Relaxed structures from a DFT study of ZrCp(NMe2)3 adsorbed on TiN(111), with a full layer of O in the places of the next N

They can include metastable forms and reference structures, such as a clean host or a free molecule. Learned potentials proposed many of the starting structures, and made any amorphous part.

A slab (C11H23N60O38Ti76Zr), relaxed in r2SCAN+rVV10 with the first 76 atoms held:
209
Lattice="13.0203 0 0 -6.5102 11.2759 0 0 0 33" pbc="T T F"
O 1.713 0.198 5
O 6.853 0.791 5
O 11.992 1.385 5
O 4.112 1.978 5
O 9.251 2.572 5
O 1.371 3.165 5
O 6.51 3.759 5
O -1.371 4.352 5
O 3.769 4.946 5
O 8.909 5.539 5
O 1.028 6.133 5
O 6.168 6.726 5
O -1.713 7.319 5
O 3.426 7.913 5
O -4.454 8.506 5
O 0.685 9.1 5
O 5.825 9.693 5
O -2.056 10.287 5
O 3.084 10.88 5
Ti 3.426 0.396 5.95
Ti 8.566 0.989 5.95
Ti 0.685 1.583 5.95
Ti 5.825 2.176 5.95
Ti 10.964 2.769 5.95
Ti 3.084 3.363 5.95
Ti 8.223 3.957 5.95
Ti 0.343 4.55 5.95
Ti 5.482 5.143 5.95
Ti -2.398 5.737 5.95
Ti 2.741 6.33 5.95
Ti 7.881 6.924 5.95
Ti 0 7.517 5.95
Ti 5.14 8.111 5.95
Ti -2.741 8.704 5.95
Ti 2.398 9.298 5.95
Ti -5.482 9.891 5.95
Ti -0.343 10.485 5.95
Ti 4.797 11.078 5.95
N 0 0 7.17
N 5.14 0.594 7.17
N 10.279 1.187 7.17
N 2.398 1.78 7.17
N 7.538 2.374 7.17
N -0.343 2.967 7.17
N 4.797 3.561 7.17
N 9.937 4.154 7.17
N 2.056 4.748 7.17
N 7.195 5.341 7.17
N -0.685 5.935 7.17
N 4.454 6.528 7.17
N -3.426 7.122 7.17
N 1.713 7.715 7.17
N 6.853 8.309 7.17
N -1.028 8.902 7.17
N 4.112 9.495 7.17
N -3.769 10.089 7.17
N 1.371 10.682 7.17
Ti 1.713 0.198 8.389
Ti 6.853 0.791 8.389
Ti 11.992 1.385 8.389
Ti 4.112 1.978 8.389
Ti 9.251 2.572 8.389
Ti 1.371 3.165 8.389
Ti 6.51 3.759 8.389
Ti -1.371 4.352 8.389
Ti 3.769 4.946 8.389
Ti 8.909 5.539 8.389
Ti 1.028 6.133 8.389
Ti 6.168 6.726 8.389
Ti -1.713 7.319 8.389
Ti 3.426 7.913 8.389
Ti -4.454 8.506 8.389
Ti 0.685 9.1 8.389
Ti 5.825 9.693 8.389
Ti -2.056 10.287 8.389
Ti 3.084 10.88 8.389
N 3.416 0.399 9.61
N 8.55 0.985 9.598
N 0.685 1.581 9.609
N 5.824 2.176 9.607
N 10.972 2.769 9.612
N 3.079 3.355 9.612
N 8.228 3.954 9.611
N 0.343 4.54 9.609
N 5.478 5.138 9.61
N -2.397 5.734 9.607
N 2.748 6.347 9.598
N 7.879 6.928 9.611
N -0.001 7.511 9.611
N 5.141 8.111 9.607
N -2.73 8.69 9.597
N 2.406 9.299 9.611
N -5.487 9.899 9.612
N -0.347 10.491 9.611
N 4.806 11.084 9.611
Ti 5.109 0.603 10.819
Ti 10.239 1.183 10.785
Ti 7.531 2.37 10.816
Ti 4.783 3.547 10.829
Ti 9.948 4.15 10.829
Ti 2.072 4.785 10.781
Ti 7.193 5.339 10.795
Ti -0.678 5.908 10.818
Ti 4.461 6.535 10.818
Ti -3.419 7.112 10.816
Ti 1.709 7.722 10.818
Ti 6.85 8.326 10.83
Ti -1.02 8.904 10.812
Ti 4.136 9.514 10.82
Ti -3.747 10.051 10.783
Ti 1.368 10.674 10.817
Ti 0.015 0.039 10.879
Ti 2.357 1.775 10.873
Ti -0.315 2.932 10.872
N 1.742 0.154 12.02
N 11.944 1.377 12.019
N 1.392 3.211 12.015
N -4.444 8.508 12.049
N -2.058 10.275 12.05
N 6.846 0.79 12.058
N 4.117 1.976 12.053
N 9.247 2.558 12.054
N 6.508 3.759 12.06
N -1.373 4.356 12.052
N 3.764 4.953 12.053
N 8.91 5.532 12.057
N 1.04 6.134 12.053
N 6.167 6.722 12.057
N -1.709 7.311 12.058
N 3.43 7.918 12.06
N 0.686 9.098 12.063
N 5.825 9.688 12.056
N 3.078 10.886 12.056
Ti 3.396 0.389 13.207
Ti 10.99 2.737 13.209
Ti 3.05 3.356 13.207
Ti 0.366 4.523 13.208
Ti -5.469 9.916 13.221
Ti 4.818 11.104 13.216
Ti 8.609 0.996 13.334
Ti 5.799 2.164 13.33
Ti 8.232 3.956 13.295
Ti 5.486 5.131 13.306
Ti -2.376 5.712 13.341
Ti 2.732 6.292 13.33
Ti 7.877 6.916 13.268
Ti -0.006 7.514 13.295
Ti 5.151 8.133 13.323
Ti -2.766 8.725 13.319
Ti 2.413 9.29 13.305
Ti -0.336 10.488 13.293
O 5.139 0.588 14.226
O 7.532 2.365 14.226
O 4.798 3.557 14.23
O 9.935 4.154 14.225
O 2.054 4.739 14.246
O 7.194 5.338 14.232
O -0.685 5.935 14.229
O 4.454 6.53 14.229
O -3.419 7.116 14.225
O 1.717 7.71 14.23
O 6.854 8.3 14.223
O -1.039 8.903 14.235
O 4.112 9.49 14.233
O -3.768 10.09 14.248
O 1.372 10.684 14.229
O 10.288 1.186 14.251
O 2.435 1.781 14.378
O -0.357 2.991 14.35
O 6.5 11.236 14.401
Ti 0.69 1.583 14.826
H 8.169 8.068 16.15
H 3.967 1.832 16.335
H -2.263 10.461 16.338
H 6.111 9.422 16.383
H 11.692 0.896 16.713
H -1.358 2.66 16.719
H 0.502 3.938 16.652
N 0.596 1.817 16.838
H 2.14 3.287 16.807
H -3.4 8.534 17.041
C -0.861 1.783 17.146
C 1.111 3.176 17.148
C -4.479 8.415 17.116
C 3.958 1.202 17.213
C -2.381 11.078 17.216
C 6.455 9.576 17.411
N -5.112 9.662 17.488
H 5.983 10.501 17.781
H 8.32 7.636 17.858
H 6.067 8.764 18.04
Zr 1.773 0.251 18.111
H -1.024 1.774 18.228
H 1.069 3.367 18.227
C 3.817 1.63 18.559
C -2.431 10.636 18.559
H 3.688 2.651 18.887
H -2.348 9.613 18.894
C 3.898 0.492 19.393
N 0.783 0.468 19.907
H 6.458 9.819 20.055
H 1.596 2.39 20.218
H 3.823 0.483 20.47
C 6.556 10.733 20.639
C 0.987 1.643 20.732
H 5.546 11.083 20.898
H 0.03 2.121 20.987
H -5.958 10.478 21.581
H 1.491 1.395 21.678

A slab (C11H23N60O38Ti76Zr), relaxed in r2SCAN+rVV10 with the first 76 atoms held:
209
Lattice="13.0203 0 0 -6.5102 11.2759 0 0 0 33" pbc="T T F"
O 1.713 0.198 5
O 6.853 0.791 5
O 11.992 1.385 5
O 4.112 1.978 5
O 9.251 2.572 5
O 1.371 3.165 5
O 6.51 3.759 5
O -1.371 4.352 5
O 3.769 4.946 5
O 8.909 5.539 5
O 1.028 6.133 5
O 6.168 6.726 5
O -1.713 7.319 5
O 3.426 7.913 5
O -4.454 8.506 5
O 0.685 9.1 5
O 5.825 9.693 5
O -2.056 10.287 5
O 3.084 10.88 5
Ti 3.426 0.396 5.95
Ti 8.566 0.989 5.95
Ti 0.685 1.583 5.95
Ti 5.825 2.176 5.95
Ti 10.964 2.769 5.95
Ti 3.084 3.363 5.95
Ti 8.223 3.957 5.95
Ti 0.343 4.55 5.95
Ti 5.482 5.143 5.95
Ti -2.398 5.737 5.95
Ti 2.741 6.33 5.95
Ti 7.881 6.924 5.95
Ti 0 7.517 5.95
Ti 5.14 8.111 5.95
Ti -2.741 8.704 5.95
Ti 2.398 9.298 5.95
Ti -5.482 9.891 5.95
Ti -0.343 10.485 5.95
Ti 4.797 11.078 5.95
N 0 0 7.17
N 5.14 0.594 7.17
N 10.279 1.187 7.17
N 2.398 1.78 7.17
N 7.538 2.374 7.17
N -0.343 2.967 7.17
N 4.797 3.561 7.17
N 9.937 4.154 7.17
N 2.056 4.748 7.17
N 7.195 5.341 7.17
N -0.685 5.935 7.17
N 4.454 6.528 7.17
N -3.426 7.122 7.17
N 1.713 7.715 7.17
N 6.853 8.309 7.17
N -1.028 8.902 7.17
N 4.112 9.495 7.17
N -3.769 10.089 7.17
N 1.371 10.682 7.17
Ti 1.713 0.198 8.389
Ti 6.853 0.791 8.389
Ti 11.992 1.385 8.389
Ti 4.112 1.978 8.389
Ti 9.251 2.572 8.389
Ti 1.371 3.165 8.389
Ti 6.51 3.759 8.389
Ti -1.371 4.352 8.389
Ti 3.769 4.946 8.389
Ti 8.909 5.539 8.389
Ti 1.028 6.133 8.389
Ti 6.168 6.726 8.389
Ti -1.713 7.319 8.389
Ti 3.426 7.913 8.389
Ti -4.454 8.506 8.389
Ti 0.685 9.1 8.389
Ti 5.825 9.693 8.389
Ti -2.056 10.287 8.389
Ti 3.084 10.88 8.389
N 3.417 0.399 9.61
N 8.55 0.985 9.597
N 0.685 1.582 9.609
N 5.823 2.176 9.606
N 10.974 2.769 9.611
N 3.079 3.356 9.613
N 8.228 3.955 9.611
N 0.344 4.539 9.61
N 5.479 5.139 9.61
N -2.398 5.734 9.608
N 2.747 6.346 9.598
N 7.879 6.929 9.611
N -0.001 7.51 9.611
N 5.141 8.111 9.607
N -2.729 8.689 9.598
N 2.406 9.298 9.611
N -5.486 9.898 9.612
N -0.347 10.489 9.612
N 4.806 11.085 9.61
Ti 5.112 0.603 10.82
Ti 10.239 1.186 10.785
Ti 7.53 2.371 10.814
Ti 4.786 3.549 10.83
Ti 9.951 4.147 10.829
Ti 2.071 4.785 10.784
Ti 7.196 5.343 10.794
Ti -0.678 5.907 10.818
Ti 4.458 6.535 10.817
Ti -3.421 7.112 10.819
Ti 1.709 7.722 10.817
Ti 6.849 8.324 10.829
Ti -1.019 8.902 10.816
Ti 4.137 9.515 10.818
Ti -3.744 10.053 10.78
Ti 1.37 10.674 10.813
Ti 0.016 0.039 10.875
Ti 2.357 1.774 10.87
Ti -0.315 2.933 10.877
N 1.745 0.153 12.013
N 11.945 1.379 12.021
N 9.249 2.56 12.05
N 1.391 3.21 12.018
N 6.844 0.79 12.058
N 4.119 1.976 12.052
N 6.505 3.759 12.056
N -1.372 4.354 12.056
N 3.763 4.955 12.053
N 8.908 5.539 12.056
N 1.037 6.131 12.056
N 6.17 6.725 12.06
N -1.709 7.312 12.06
N 3.431 7.917 12.059
N -4.443 8.507 12.053
N 0.686 9.099 12.063
N 5.824 9.687 12.053
N -2.058 10.273 12.053
N 3.077 10.885 12.05
Ti 3.397 0.39 13.206
Ti 10.987 2.738 13.219
Ti 3.048 3.353 13.205
Ti 0.361 4.52 13.219
Ti -5.468 9.917 13.209
Ti 4.814 11.107 13.207
Ti 8.604 0.997 13.316
Ti 5.797 2.167 13.345
Ti 8.229 3.959 13.269
Ti 5.484 5.135 13.299
Ti -2.378 5.713 13.325
Ti 2.732 6.29 13.334
Ti 7.874 6.921 13.299
Ti -0.006 7.508 13.298
Ti 5.149 8.136 13.327
Ti -2.764 8.73 13.335
Ti 2.407 9.289 13.295
Ti -0.334 10.487 13.296
O 5.142 0.59 14.228
O 7.529 2.366 14.224
O 4.801 3.56 14.225
O 9.932 4.154 14.224
O 2.055 4.739 14.248
O 7.195 5.339 14.231
O -0.687 5.934 14.233
O 4.454 6.533 14.227
O -3.42 7.118 14.228
O 1.717 7.71 14.229
O 6.853 8.307 14.23
O -1.033 8.899 14.23
O 4.11 9.495 14.226
O -3.773 10.092 14.246
O 1.378 10.687 14.235
O 10.282 1.182 14.251
O 2.429 1.779 14.35
O -0.369 2.994 14.398
O 6.498 11.24 14.379
Ti 0.688 1.577 14.826
H 9.039 2.954 16.136
H 5.888 9.849 16.332
H -1.833 4.154 16.378
H 3.415 10.832 16.359
H 2.87 0.658 16.666
H 2.606 2.89 16.705
H 1.034 3.691 16.712
N 0.947 1.559 16.835
H -4.98 10.785 16.791
H 8.766 1.465 17.043
C 1.906 0.468 17.147
C 9.166 2.475 17.108
C 1.602 2.862 17.139
C 5.343 10.15 17.214
C 4.025 10.651 17.231
C -1.855 3.78 17.406
N 10.562 2.455 17.487
H 8.577 3.044 17.84
H -0.815 3.765 17.774
H -2.39 4.503 18.035
Zr 12.035 1.253 18.111
H 2.08 0.404 18.228
H 1.677 3.008 18.222
C 5.801 10.076 18.556
C 3.67 10.902 18.578
H 9.24 0.03 18.922
H 6.768 9.715 18.874
C 4.764 10.534 19.401
N -0.326 2.029 19.905
H -1.621 3.683 20.038
H 0.983 0.407 20.232
H 4.803 10.605 20.477
C -0.864 3.165 20.626
C 0.613 1.303 20.737
H -0.076 3.888 20.88
H 1.486 1.923 20.988
H -1.331 2.85 21.571
H 0.154 0.985 21.686

A slab (C11H23N60O38Ti76Zr), relaxed in rev-vdW-DF2 with the first 76 atoms held:
209
Lattice="13.0385 0 0 -6.5193 11.2917 0 0 0 33.0462" pbc="T T F"
O 1.715 0.198 5.007
O 6.863 0.792 5.007
O 12.009 1.387 5.007
O 4.118 1.981 5.007
O 9.264 2.576 5.007
O 1.373 3.169 5.007
O 6.519 3.764 5.007
O -1.373 4.358 5.007
O 3.774 4.953 5.007
O 8.921 5.547 5.007
O 1.029 6.142 5.007
O 6.177 6.735 5.007
O -1.715 7.329 5.007
O 3.431 7.924 5.007
O -4.46 8.518 5.007
O 0.686 9.113 5.007
O 5.833 9.707 5.007
O -2.059 10.301 5.007
O 3.088 10.895 5.007
Ti 3.431 0.397 5.958
Ti 8.578 0.99 5.958
Ti 0.686 1.585 5.958
Ti 5.833 2.179 5.958
Ti 10.979 2.773 5.958
Ti 3.088 3.368 5.958
Ti 8.234 3.962 5.958
Ti 0.344 4.556 5.958
Ti 5.49 5.15 5.958
Ti -2.401 5.745 5.958
Ti 2.745 6.339 5.958
Ti 7.892 6.934 5.958
Ti 0 7.527 5.958
Ti 5.147 8.122 5.958
Ti -2.745 8.716 5.958
Ti 2.401 9.311 5.958
Ti -5.49 9.905 5.958
Ti -0.344 10.5 5.958
Ti 4.804 11.094 5.958
N 0 0 7.18
N 5.147 0.595 7.18
N 10.293 1.189 7.18
N 2.401 1.782 7.18
N 7.549 2.377 7.18
N -0.344 2.971 7.18
N 4.804 3.566 7.18
N 9.951 4.16 7.18
N 2.059 4.755 7.18
N 7.205 5.348 7.18
N -0.686 5.943 7.18
N 4.46 6.537 7.18
N -3.431 7.132 7.18
N 1.715 7.726 7.18
N 6.863 8.321 7.18
N -1.029 8.915 7.18
N 4.118 9.508 7.18
N -3.774 10.103 7.18
N 1.373 10.697 7.18
Ti 1.715 0.198 8.401
Ti 6.863 0.792 8.401
Ti 12.009 1.387 8.401
Ti 4.118 1.981 8.401
Ti 9.264 2.576 8.401
Ti 1.373 3.169 8.401
Ti 6.519 3.764 8.401
Ti -1.373 4.358 8.401
Ti 3.774 4.953 8.401
Ti 8.921 5.547 8.401
Ti 1.029 6.142 8.401
Ti 6.177 6.735 8.401
Ti -1.715 7.329 8.401
Ti 3.431 7.924 8.401
Ti -4.46 8.518 8.401
Ti 0.686 9.113 8.401
Ti 5.833 9.707 8.401
Ti -2.059 10.301 8.401
Ti 3.088 10.895 8.401
N 3.423 0.4 9.623
N 8.562 0.987 9.61
N 0.685 1.585 9.622
N 5.832 2.179 9.619
N 10.989 2.773 9.624
N 3.084 3.361 9.625
N 8.239 3.961 9.623
N 0.344 4.546 9.623
N 5.487 5.147 9.623
N -2.401 5.742 9.621
N 2.751 6.355 9.611
N 7.89 6.938 9.623
N -0.002 7.522 9.624
N 5.148 8.123 9.62
N -2.733 8.701 9.611
N 2.408 9.311 9.624
N -5.494 9.912 9.625
N -0.347 10.504 9.624
N 4.812 11.1 9.622
Ti 5.122 0.602 10.836
Ti 10.255 1.187 10.801
Ti 7.541 2.375 10.831
Ti 4.793 3.556 10.844
Ti 9.964 4.153 10.843
Ti 2.073 4.79 10.8
Ti 7.206 5.35 10.814
Ti -0.68 5.919 10.834
Ti 4.464 6.544 10.834
Ti -3.426 7.123 10.836
Ti 1.712 7.731 10.833
Ti 6.859 8.334 10.842
Ti -1.023 8.915 10.833
Ti 4.138 9.527 10.834
Ti -3.751 10.069 10.796
Ti 1.372 10.69 10.829
Ti 0.015 0.036 10.886
Ti 2.363 1.777 10.882
Ti -0.318 2.94 10.889
N 1.744 0.158 12.03
N 11.966 1.382 12.038
N 1.39 3.211 12.035
N 6.855 0.791 12.074
N 4.123 1.979 12.067
N 9.264 2.566 12.064
N 6.514 3.764 12.072
N -1.374 4.359 12.07
N 3.768 4.961 12.068
N 8.921 5.547 12.072
N 1.038 6.14 12.071
N 6.178 6.735 12.075
N -1.712 7.324 12.075
N 3.435 7.927 12.074
N -4.451 8.519 12.067
N 0.686 9.112 12.078
N 5.832 9.702 12.067
N -2.061 10.289 12.067
N 3.082 10.9 12.065
Ti 3.401 0.387 13.223
Ti 11 2.74 13.238
Ti 3.052 3.362 13.224
Ti 0.364 4.528 13.237
Ti -5.473 9.93 13.227
Ti 4.817 11.125 13.224
Ti 8.612 0.998 13.327
Ti 8.241 3.964 13.289
Ti 5.491 5.141 13.318
Ti -2.384 5.721 13.338
Ti 2.737 6.303 13.347
Ti 7.884 6.933 13.319
Ti -0.007 7.517 13.318
Ti 5.157 8.147 13.341
Ti -2.765 8.738 13.346
Ti 2.412 9.303 13.314
Ti -0.336 10.505 13.317
Ti 5.806 2.171 13.359
O 5.147 0.591 14.255
O 10.298 1.185 14.275
O 7.542 2.371 14.252
O 4.805 3.564 14.254
O 9.947 4.158 14.252
O 2.056 4.744 14.274
O 7.205 5.346 14.259
O -0.688 5.941 14.26
O 4.46 6.542 14.255
O -3.426 7.128 14.256
O 1.718 7.722 14.257
O 6.863 8.32 14.257
O -1.033 8.913 14.258
O 4.117 9.51 14.253
O -3.779 10.108 14.27
O 1.379 10.701 14.262
O 2.428 1.781 14.375
O -0.368 2.998 14.427
O 6.506 11.256 14.406
Ti 0.688 1.578 14.873
H 9.057 3.027 16.209
H -1.807 4.219 16.433
H 5.852 9.885 16.393
H 3.385 10.92 16.416
H 2.884 0.614 16.7
H 2.657 2.861 16.765
H 1.088 3.693 16.794
H -5.001 10.77 16.839
N 0.968 1.55 16.898
C 1.914 0.438 17.196
H 8.764 1.554 17.159
C 9.192 2.562 17.197
C 1.648 2.844 17.21
C 5.309 10.201 17.281
C 3.996 10.73 17.295
C -1.819 3.842 17.47
N 10.597 2.521 17.559
H -0.769 3.814 17.827
H 8.621 3.164 17.93
H -2.344 4.578 18.11
Zr 12.058 1.284 18.178
H 2.104 0.366 18.282
H 1.737 2.98 18.302
C 5.764 10.121 18.628
C 3.643 10.991 18.646
H 9.222 0.121 18.992
H 6.731 9.739 18.951
C 4.733 10.603 19.474
N -0.319 2.05 19.983
H -1.635 3.7 20.135
H 1.023 0.435 20.277
H 4.769 10.67 20.558
C -0.88 3.167 20.726
C 0.624 1.313 20.807
H -0.094 3.893 21.016
H 1.489 1.946 21.09
H 0.158 0.955 21.748
H -1.365 2.821 21.662

A slab (C11H23N60O38Ti76Zr), relaxed in vdW-DF2 with the first 76 atoms held:
209
Lattice="13.3432 0 0 -6.6716 11.5556 0 0 0 33.8184" pbc="T T F"
O 1.756 0.203 5.124
O 7.023 0.811 5.124
O 12.289 1.419 5.124
O 4.214 2.027 5.124
O 9.48 2.636 5.124
O 1.405 3.243 5.124
O 6.671 3.852 5.124
O -1.405 4.46 5.124
O 3.862 5.069 5.124
O 9.13 5.676 5.124
O 1.054 6.285 5.124
O 6.321 6.893 5.124
O -1.756 7.5 5.124
O 3.511 8.109 5.124
O -4.564 8.717 5.124
O 0.702 9.326 5.124
O 5.97 9.933 5.124
O -2.107 10.542 5.124
O 3.16 11.15 5.124
Ti 3.511 0.406 6.098
Ti 8.778 1.014 6.098
Ti 0.702 1.622 6.098
Ti 5.97 2.23 6.098
Ti 11.236 2.838 6.098
Ti 3.16 3.446 6.098
Ti 8.427 4.055 6.098
Ti 0.351 4.663 6.098
Ti 5.618 5.271 6.098
Ti -2.457 5.879 6.098
Ti 2.809 6.487 6.098
Ti 8.076 7.096 6.098
Ti 0 7.703 6.098
Ti 5.267 8.312 6.098
Ti -2.809 8.92 6.098
Ti 2.458 9.529 6.098
Ti -5.618 10.136 6.098
Ti -0.352 10.745 6.098
Ti 4.916 11.353 6.098
N 0 0 7.348
N 5.268 0.609 7.348
N 10.534 1.216 7.348
N 2.458 1.824 7.348
N 7.725 2.433 7.348
N -0.352 3.041 7.348
N 4.916 3.649 7.348
N 10.183 4.257 7.348
N 2.107 4.866 7.348
N 7.373 5.473 7.348
N -0.702 6.082 7.348
N 4.564 6.69 7.348
N -3.511 7.299 7.348
N 1.756 7.906 7.348
N 7.023 8.515 7.348
N -1.054 9.123 7.348
N 4.214 9.73 7.348
N -3.862 10.339 7.348
N 1.405 10.947 7.348
Ti 1.756 0.203 8.597
Ti 7.023 0.811 8.597
Ti 12.289 1.419 8.597
Ti 4.214 2.027 8.597
Ti 9.48 2.636 8.597
Ti 1.405 3.243 8.597
Ti 6.671 3.852 8.597
Ti -1.405 4.46 8.597
Ti 3.862 5.069 8.597
Ti 9.13 5.676 8.597
Ti 1.054 6.285 8.597
Ti 6.321 6.893 8.597
Ti -1.756 7.5 8.597
Ti 3.511 8.109 8.597
Ti -4.564 8.717 8.597
Ti 0.702 9.326 8.597
Ti 5.97 9.933 8.597
Ti -2.107 10.542 8.597
Ti 3.16 11.15 8.597
N 3.503 0.409 9.848
N 8.758 1.01 9.836
N 0.7 1.622 9.844
N 5.967 2.231 9.843
N 11.244 2.84 9.848
N 0.353 4.653 9.848
N -2.458 5.876 9.846
N 2.815 6.507 9.836
N 8.076 7.104 9.85
N 5.267 8.313 9.845
N -2.796 8.903 9.836
N 2.467 9.53 9.85
N -5.622 10.142 9.849
N 4.924 11.361 9.846
N 3.157 3.44 9.851
N 8.432 4.052 9.85
N 5.612 5.268 9.851
N -0.002 7.695 9.851
N -0.358 10.751 9.851
Ti 10.484 1.219 11.048
Ti 7.375 5.48 11.047
Ti -3.834 10.297 11.044
Ti 5.232 0.627 11.088
Ti 2.4 1.816 11.145
Ti 7.706 2.43 11.09
Ti 4.904 3.633 11.102
Ti 10.199 4.25 11.101
Ti 2.127 4.912 11.051
Ti -0.696 6.045 11.083
Ti 4.569 6.704 11.091
Ti -3.502 7.286 11.095
Ti 1.748 7.92 11.091
Ti 7.014 8.532 11.098
Ti -1.045 9.125 11.089
Ti 4.245 9.758 11.085
Ti 1.4 10.934 11.083
Ti 0.022 0.051 11.153
Ti -0.315 2.998 11.156
N 1.794 0.148 12.296
N 12.227 1.413 12.303
N 9.48 2.62 12.345
N 1.43 3.301 12.301
N 6.666 3.855 12.349
N 9.126 5.675 12.348
N -4.551 8.723 12.35
N 5.968 9.928 12.35
N -2.116 10.526 12.348
N 3.154 11.16 12.344
N 7.007 0.811 12.351
N 4.222 2.026 12.351
N -1.407 4.463 12.353
N 3.85 5.08 12.35
N 1.067 6.28 12.352
N 6.326 6.893 12.352
N -1.749 7.489 12.352
N 3.519 8.119 12.35
N 0.703 9.326 12.356
Ti 3.468 0.406 13.521
Ti 11.273 2.805 13.541
Ti 3.114 3.424 13.521
Ti 0.365 4.622 13.542
Ti -5.611 10.174 13.527
Ti 4.944 11.389 13.528
Ti 8.436 4.066 13.59
Ti 5.625 5.256 13.615
Ti 8.056 7.088 13.627
Ti -0.008 7.697 13.612
Ti 2.46 9.516 13.622
Ti -0.332 10.741 13.611
Ti 8.836 1.022 13.668
Ti 5.939 2.209 13.739
Ti -2.428 5.852 13.69
Ti 2.792 6.43 13.707
Ti 5.27 8.345 13.694
Ti -2.84 8.958 13.714
O 5.269 0.611 14.57
O 10.535 1.213 14.591
O 7.712 2.423 14.564
O 4.926 3.641 14.563
O 10.18 4.264 14.561
O 2.108 4.858 14.593
O 7.373 5.473 14.566
O -0.709 6.079 14.572
O 4.56 6.699 14.564
O -3.503 7.298 14.564
O 1.767 7.897 14.565
O 7.016 8.512 14.566
O -1.07 9.12 14.566
O 4.215 9.73 14.565
O -3.866 10.339 14.59
O 1.415 10.959 14.569
O 2.452 1.819 14.694
O -0.357 3.043 14.748
O 6.67 11.548 14.73
Ti 0.705 1.615 15.257
H 9.322 3.018 16.582
H -1.947 4.34 16.832
H 6.036 10.111 16.81
H 3.544 11.075 16.798
H 2.927 0.704 17.147
H 2.612 2.999 17.16
N 0.977 1.603 17.33
H 1.021 3.757 17.293
H -5.073 11.097 17.283
H 9.099 1.533 17.512
C 1.97 0.502 17.637
C 9.463 2.556 17.56
C 1.637 2.931 17.65
C 5.475 10.411 17.681
C 4.145 10.907 17.677
C -1.931 3.981 17.864
N 10.885 2.593 17.952
H -0.898 4.038 18.226
H 8.856 3.115 18.287
H -2.529 4.662 18.484
Zr 12.331 1.301 18.611
H 2.152 0.438 18.716
H 1.775 3.035 18.731
C 5.914 10.333 19.038
C 3.763 11.151 19.027
H 6.874 9.968 19.373
H 2.808 11.53 19.358
C 4.853 10.785 19.873
N -0.34 2.099 20.428
H -1.633 3.776 20.568
H 1.014 0.488 20.752
H 4.865 10.834 20.95
C -0.877 3.261 21.158
C 0.628 1.371 21.268
H -0.08 3.978 21.401
H 1.487 2.008 21.521
H -1.34 2.95 22.106
H 0.172 1.037 22.212
